Relaxed structures: R-3m KNdTe2(10-14) on Pbcn AlTaO4(010)

1 cell of KNdTe2(10-14) on 2 of AlTaO4(010), with [1-210] along [100]; the film is strained by −2.1% and −2.9% in the plane and +1.1% along its normal. The learned potential PET-MAD placed the film on the substrate, for up to three pairs of terminations. DFT then relaxed up to 6 Å on each side of the interface, with the rest of the substrate held and the rest of the film rigid, and the same atoms of each slab alone.

The interface (16 Al, 7 K, 7 Nd, 64 O, 16 Ta and 14 Te atoms), relaxed in r2SCAN+rVV10:
124
Lattice="4.4625 0 0 0 9.4976 0 0 0 57.6" pbc="T T F"
O 3.284 2.503 6.607
O 1.181 4.622 6.606
O 3.284 7.251 6.607
O 1.181 9.371 6.606
Al 0 1.188 6.968
Al 0 5.936 6.968
Ta 2.231 3.562 7.789
Ta 2.231 8.311 7.789
O 3.498 0.291 8.149
O 0.965 2.085 8.148
O 3.498 5.04 8.149
O 0.965 6.834 8.148
O 3.224 2.721 9.526
O 1.238 4.404 9.527
O 3.224 7.47 9.526
O 1.238 9.152 9.527
Ta 4.462 1.187 9.828
Ta 4.462 5.936 9.828
Al 2.231 3.561 10.894
Al 2.231 8.31 10.894
O 3.275 0.355 11.034
O 1.19 2.018 11.033
O 3.275 5.104 11.034
O 1.19 6.766 11.033
O 3.27 2.737 12.312
O 1.193 4.386 12.312
O 3.27 7.486 12.312
O 1.193 9.134 12.312
Al 2.231 1.187 12.4
Al 2.231 5.936 12.4
Ta 0 3.562 13.563
Ta 0 8.31 13.563
O 3.242 0.387 13.777
O 1.221 1.987 13.777
O 3.242 5.136 13.777
O 1.221 6.736 13.777
O 3.452 2.762 15.191
O 1.01 4.362 15.191
O 3.452 7.51 15.191
O 1.01 9.11 15.191
Ta 2.231 1.187 15.405
Ta 2.231 5.936 15.405
Al 0 3.562 16.568
Al 0 8.31 16.568
O 3.424 0.363 16.656
O 1.039 2.011 16.656
O 3.424 5.112 16.656
O 1.039 6.76 16.656
O 3.424 2.737 17.942
O 1.039 4.386 17.942
O 3.424 7.486 17.942
O 1.039 9.134 17.942
Al 0 1.187 18.029
Al 0 5.936 18.029
Ta 2.231 3.562 19.193
Ta 2.231 8.31 19.193
O 3.452 0.387 19.407
O 1.01 1.987 19.407
O 3.452 5.136 19.407
O 1.01 6.736 19.407
O 3.242 2.762 20.82
O 1.221 4.362 20.82
O 3.242 7.51 20.82
O 1.221 9.11 20.82
Ta 0 1.187 21.034
Ta 0 5.936 21.034
Al 2.231 3.562 22.198
Al 2.231 8.31 22.198
O 3.27 0.363 22.285
O 1.193 2.011 22.285
O 3.27 5.112 22.285
O 1.193 6.76 22.285
O 3.276 2.738 23.576
O 1.191 4.386 23.572
O 3.274 7.49 23.576
O 1.184 9.132 23.58
Al 2.231 1.185 23.661
Al 2.232 5.939 23.677
Ta 4.456 3.586 24.814
Ta 0.008 8.286 24.828
O 3.223 0.369 25.036
O 1.231 2.007 25.027
O 3.241 5.122 25.03
O 1.229 6.753 25.037
O 3.545 2.686 26.488
O 0.967 4.401 26.476
O 3.507 7.468 26.491
O 0.91 9.194 26.498
Ta 2.225 1.192 26.642
Ta 2.242 5.932 26.741
Al 0.017 3.567 27.783
Al 4.455 8.306 27.813
O 3.273 4.94 27.939
O 1.201 6.91 27.921
O 3.184 0.231 27.972
O 1.266 2.166 27.988
Nd 2.231 1.172 30.072
K 2.243 5.948 30.315
Te 4.442 3.403 30.547
Te 0.04 8.483 30.5
Te 2.228 1.139 33.429
Nd 4.454 3.298 33.752
K 4.457 8.097 33.842
Te 2.221 5.526 33.901
Te 4.454 3.176 36.903
K 2.22 0.693 37.08
Nd 2.22 5.438 37.079
Te 4.449 7.705 37.258
Te 2.223 5.31 40.27
K 4.451 2.827 40.447
Nd 4.451 7.572 40.446
Te 2.217 0.341 40.625
Te 4.454 7.443 43.637
Nd 2.22 0.208 43.813
K 2.22 4.96 43.815
Te 4.449 2.475 43.992
Te 2.218 0.21 47.08
Nd 4.45 2.434 47.236
K 4.449 7.209 47.249
Te 2.216 4.699 47.278
Nd 2.219 4.798 50.424
Te 4.453 2.523 50.495
K 2.222 9.435 50.648
Te 4.45 6.896 50.882

The strained slab of R-3m KNdTe2(10-14) alone (7 K, 7 Nd and 14 Te atoms), relaxed in r2SCAN+rVV10:
28
Lattice="4.4625 0 0 0 9.4976 0 0 0 34.56" pbc="T T F"
Te 0.003 8.511 6.949
K 2.235 5.918 7.055
Te 0.003 3.312 7.334
Nd 2.235 1.08 7.453
Te 2.234 1.167 10.512
Nd 0.003 3.413 10.53
K 0.003 8.108 10.502
Te 2.234 5.596 10.694
Te 0.004 3.316 13.73
K 2.232 0.834 13.908
Nd 2.233 5.579 13.906
Te 4.461 7.846 14.085
Te 2.236 5.45 17.098
K 0.001 2.967 17.275
Nd 0.001 7.712 17.274
Te 2.23 0.481 17.452
Te 0.004 7.583 20.465
Nd 2.233 0.348 20.641
K 2.232 5.101 20.642
Te 4.461 2.615 20.82
Te 2.231 0.35 23.907
Nd 0.001 2.575 24.063
Te 2.228 4.839 24.105
K 4.462 7.35 24.077
Te 0.003 2.663 27.323
Nd 2.232 4.938 27.251
K 2.235 0.078 27.475
Te 0 7.036 27.709
